Crystal record: Li4BaP2 (R-3m)

This crystal was derived from Li4BaAs2 (R-3m; itself a constructed crystal) by replacing As by P.

Method
Structure relaxed by PBEsol in the program VASP. Also run on that structure: the hybrid HSE06 (VASP).

Computing times, on virtual CPUs of a shared Intel Xeon server
Method | k-points | One run
PBEsol (VASP) | 7×7×7 | 85 s on 1 CPU
r2SCAN (VASP) | 7×7×7 | 3.1 min on 1 CPU
MVS (VASP) | 7×7×7 | 2.7 min on 1 CPU
r2SCANh (VASP) | 4×4×4 | 6.7 min on 4 CPUs
HSE06 (VASP) | 4×4×4 | 3.4 min on 4 CPUs
One run is the wall time to compute the 7-atom cell from scratch, at fixed geometry with those k-points, plus any analysis of its bands, orbitals and charges, which differs between methods.

The formation energy's elemental references include orthorhombic P. For the thermal conductivity, force constants were fitted to randomly displaced supercells, with k-meshes of their own, for the phonons' Boltzmann equation with three-phonon, four-phonon and isotope scattering. The crystal is perfect, ordered and at its 0 K volume, and conduction and scattering by electrons are left out. With PBEsol, half of about 90 measured crystals came within a fifth and nine in ten within a factor of 1.7, not counting the softest and most anharmonic, for which no value is given. Heat that tunnels between modes is added, by Wigner's formula. A learned potential lacks long-range dipole forces, and is typically 10 to 25% from DFT.

Structure
The crystal is trigonal (R-3m). Its primitive cell in fractional coordinates:
a, b, c = 4.318, 4.318, 8.448 Å; α, β, γ = 104.81°, 90°, 60°
Li 0.1384 0.7232 0.5849
Li 0.8616 0.2768 0.4151
Li 0.4352 0.1296 0.6944
Li 0.5648 0.8704 0.3056
P 0.2426 0.5148 0.2722
P 0.7574 0.4852 0.7278
Ba 0 0 0

Properties
Property | Method and value
Band gap (eV) | PBEsol gives 0.64, HSE06 gives 1.37
Formation energy (eV/atom) | PBEsol gives −0.827
Volume per atom (Å³) | PBEsol gives 18.62
Mean lattice thermal conductivity at 300 K (W/(m K)) | PBEsol gives 3.29

In PBEsol the gap is indirect; the valence edge is mainly P p; the conduction edge is mainly Ba d and Li p.

Stability
At 0 K, PBEsol finds no imaginary vibration at the zone centre.